Relaxed surfaces of Co3Se4 (C2/c)

Miller indices refer to the conventional cell with roughly a = 10.7 Å, b = 7.1 Å, c = 6.2 Å, beta = 90.4°. A slab's termination, or an adsorbate's site, needn't be the most stable one. Unless it was free, the lattice is the bulk crystal's, which may come from another functional.

A (100) slab (12 Co and 16 Se atoms), relaxed in r2SCAN:
28
Lattice="6.201 0 0 0 7.1266 0 0 0 24.6209" pbc="T T F"
Se 3.621 0.888 8.367
Se 0.518 2.669 8.366
Se 3.62 4.451 8.367
Se 0.519 6.232 8.366
Co 1.556 0.887 9.6
Co 4.655 2.669 9.602
Co 1.554 4.451 9.6
Co 4.656 6.233 9.602
Se 5.703 0.887 10.842
Se 2.599 2.669 10.839
Se 5.701 4.451 10.839
Se 2.6 6.233 10.841
Co 1.585 0.888 12.304
Co 4.673 2.669 12.314
Co 1.57 4.451 12.317
Co 4.683 6.233 12.306
Se 3.655 0.888 13.782
Se 0.555 2.67 13.78
Se 3.653 4.451 13.778
Se 0.556 6.232 13.782
Co 1.601 0.888 15.021
Co 4.7 2.67 15.019
Co 1.599 4.451 15.021
Co 4.702 6.232 15.019
Se 5.736 0.888 16.254
Se 2.637 2.669 16.255
Se 5.735 4.451 16.254
Se 2.637 6.233 16.255

A (111) slab (18 Co and 24 Se atoms, net moment 0.2 μB), relaxed in r2SCAN:
42
Lattice="6.4242 0 0 -2.4186 8.5554 0 0 0 26.0945" pbc="T T F"
Se 2.236 5.833 7.135
Se 4.811 3.52 7.171
Se 1.548 2.347 7.694
Co 0.518 4.345 7.67
Se 3.934 0.251 8.15
Co 5.839 1.567 8.341
Co 4.346 5.558 8.343
Se -2.151 7.971 9.099
Co 3.487 2.386 9.266
Co 2.174 6.819 9.284
Se 0.134 5.567 9.582
Co 1.182 3.537 10.342
Se 3.186 4.768 10.281
Se 5.635 2.248 10.638
Se 2.251 1.512 11.256
Co 0.265 0.182 11.418
Se 2.212 7.524 11.564
Se -1.219 6.818 12.414
Co 4.436 1.248 12.594
Se 1.19 4.24 12.612
Co 3.218 5.495 12.562
Co 2.172 2.308 13.546
Se 4.192 3.569 13.511
Co 0.953 6.548 13.509
Se 0.185 0.978 13.684
Se 3.174 0.274 14.54
Co -1.301 7.615 14.683
Se 3.134 6.288 14.847
Se -0.254 5.551 15.464
Se 2.195 3.025 15.827
Co 4.194 4.274 15.774
Se 5.24 2.234 16.516
Co 3.208 0.974 16.821
Co 1.856 5.39 16.828
Se -1.317 8.386 17.004
Co -0.453 6.242 17.749
Co 1.034 2.235 17.762
Se 1.458 7.538 17.945
Se 3.847 5.381 18.311
Co 4.878 3.385 18.469
Se 0.565 4.277 18.935
Se 3.137 1.935 18.983

A (111) slab (18 Co and 24 Se atoms), relaxed in r2SCAN:
42
Lattice="6.4242 0 0 -2.4186 8.5554 0 0 0 26.0945" pbc="T T F"
Se 2.23 5.834 7.132
Se 4.8 3.511 7.174
Se 1.535 2.349 7.706
Co 0.504 4.348 7.663
Se 3.916 0.248 8.156
Co 5.826 1.554 8.342
Co 4.338 5.556 8.344
Se -2.162 7.961 9.099
Co 3.48 2.385 9.273
Co 2.16 6.816 9.284
Se 0.12 5.566 9.575
Co 1.169 3.531 10.33
Se 3.174 4.765 10.278
Se 5.63 2.234 10.624
Se 2.243 1.501 11.258
Co 0.257 0.172 11.418
Se 2.206 7.514 11.567
Se -1.22 6.81 12.418
Co 4.422 1.245 12.58
Se 1.186 4.238 12.618
Co 3.217 5.486 12.557
Co 2.165 2.301 13.543
Se 4.197 3.548 13.482
Co 0.959 6.542 13.521
Se 0.178 0.978 13.684
Se 3.177 0.274 14.535
Co -1.299 7.616 14.684
Se 3.14 6.284 14.845
Se -0.249 5.554 15.477
Se 2.208 3.024 15.822
Co 4.213 4.255 15.767
Se 5.262 2.223 16.526
Co 3.221 0.975 16.817
Co 1.903 5.404 16.832
Se -1.299 8.384 17.002
Co 1.045 2.235 17.756
Co -0.445 6.237 17.761
Se 1.465 7.543 17.944
Co 4.877 3.449 18.433
Se 3.845 5.447 18.404
Se 0.583 4.281 18.925
Se 3.153 1.959 18.967

A (20-1) slab (18 Co and 24 Se atoms), relaxed in r2SCAN:
42
Lattice="7.1266 0 0 -3.5633 8.2282 0 0 0 24.6432" pbc="T T F"
Se 6.177 2.015 6.524
Se 2.662 2.369 7.068
Co 0.826 0.715 7.316
Se 2.687 7.188 7.327
Se -0.955 7.413 7.27
Co 4.44 0.678 7.445
Co 2.692 4.848 7.696
Co -0.932 2.54 8.81
Se 0.857 4.441 9.047
Se 4.5 4.433 9.108
Co -2.579 7.009 9.133
Co 2.633 2.856 9.444
Se 0.905 1.235 9.627
Se 4.382 1.254 9.668
Se -0.895 6.817 11.005
Se 2.686 6.825 11.047
Co 6.204 1.161 11.279
Co 0.881 5.256 11.287
Co 4.489 5.253 11.441
Se 2.669 3.698 11.646
Se -0.853 3.692 11.74
Se 0.853 1.025 12.905
Se 4.457 1.019 12.995
Co -0.925 7.69 13.202
Co 0.923 3.558 13.364
Co 2.682 7.688 13.355
Se 0.878 6.12 13.594
Se 4.458 6.128 13.638
Se -0.905 3.482 15.015
Se 2.746 3.463 14.973
Co 4.494 1.861 15.197
Se 2.627 0.283 15.534
Co -0.985 5.934 15.509
Se 6.269 0.274 15.596
Co 0.933 2.175 15.825
Co 0.872 8.095 16.946
Co 2.687 4.036 17.196
Co -0.826 4 17.325
Se 0.876 5.754 17.314
Se 4.518 5.529 17.371
Se 4.465 2.345 17.574
Se 0.949 2.699 18.114
